Relaxed point defects in PbK2Ti2O6 (I4/mmm)

Each is one defect in a periodic cell, named by the atoms that it adds and removes. Nearby atoms may have rearranged, and its site needn't be the most stable one. Unless it was free, the lattice is the bulk crystal's, which may come from another functional.

One interstitial H atom (HK18O54Pb9Ti18, charge +1), loosely relaxed in r2SCAN+rVV10:
100
Lattice="11.5647 0 0 0 11.5647 0 5.7824 5.7824 10.7555" pbc="T T T"
Pb 3.834 7.699 0.046
Pb 7.729 7.699 0.047
Pb 11.564 7.7 0.061
O 5.782 3.846 1.703
O 3.839 5.763 1.724
O 7.722 5.766 1.724
O 11.563 5.754 1.729
O 5.78 7.7 1.683
O 9.656 7.704 1.749
O 3.839 9.641 1.717
O 7.722 9.641 1.717
O 11.563 9.655 1.657
O 5.782 11.555 1.737
O 3.888 1.926 1.757
O 7.676 1.926 1.754
O 1.901 3.801 1.803
O 9.656 3.806 1.799
O 1.905 7.702 1.751
O 1.895 11.599 1.772
O 9.67 11.602 1.771
O 11.565 2.006 1.943
H 11.586 2.978 1.862
Ti 5.781 1.916 2.226
Ti 1.898 5.73 2.209
Ti 9.664 5.732 2.21
Ti 5.781 5.765 2.181
Ti 1.913 9.635 2.193
Ti 5.781 9.63 2.18
Ti 9.649 9.638 2.191
Ti 2.064 1.897 2.281
Ti 9.504 1.904 2.276
O 5.78 5.788 3.912
O 9.659 5.752 3.943
O 13.466 5.751 3.942
O 5.78 9.592 3.91
O 9.662 9.634 3.92
O 13.463 9.632 3.922
O 5.782 13.487 3.956
O 9.521 13.467 4.008
O 13.606 13.462 4.012
K 3.879 3.88 4.15
K 3.829 7.688 4.072
K 7.732 7.69 4.071
K 11.562 7.693 4.111
K 3.886 11.502 4.131
K 7.676 11.505 4.131
K 11.564 11.592 4.114
K 11.563 3.815 4.231
K 7.682 3.882 4.151
K 5.784 5.8 6.626
K 13.48 5.774 6.65
K 5.783 9.634 6.608
K 9.653 9.647 6.625
K 13.48 9.647 6.625
K 5.785 13.501 6.649
K 9.652 5.777 6.651
K 9.64 13.512 6.675
K 13.494 13.512 6.676
O 3.873 3.873 6.84
O 7.697 3.874 6.84
O 3.826 7.699 6.772
O 7.741 7.7 6.774
O 11.567 7.717 6.833
O 3.837 11.583 6.791
O 7.731 11.582 6.794
O 11.567 11.575 6.835
O 11.566 3.859 6.869
Ti 7.736 7.702 8.503
Ti 15.394 7.702 8.502
Ti 7.739 11.6 8.522
Ti 15.391 11.601 8.519
Ti 11.567 7.722 8.564
Ti 11.566 11.578 8.566
Ti 7.71 15.422 8.569
Ti 11.565 15.413 8.6
Ti 15.423 15.422 8.569
O 5.782 7.739 8.937
O 7.698 5.802 9.02
O 15.434 5.802 9.019
O 9.634 7.719 8.999
O 13.498 7.719 9.001
O 7.698 9.644 8.972
O 15.431 9.645 8.97
O 5.782 11.544 8.981
O 9.634 11.557 9.018
O 13.497 11.559 9.016
O 7.695 13.498 8.981
O 15.436 13.498 8.983
O 11.566 5.793 9.073
O 11.565 9.643 9.076
O 11.565 13.494 9.052
O 9.629 15.438 9.054
O 13.502 15.437 9.051
O 5.784 15.459 9.107
Pb 5.781 9.692 10.388
Pb 5.783 5.803 10.676
Pb 9.636 5.778 10.732
Pb 13.495 5.779 10.734
Pb 9.628 9.645 10.749
Pb 13.501 9.646 10.752
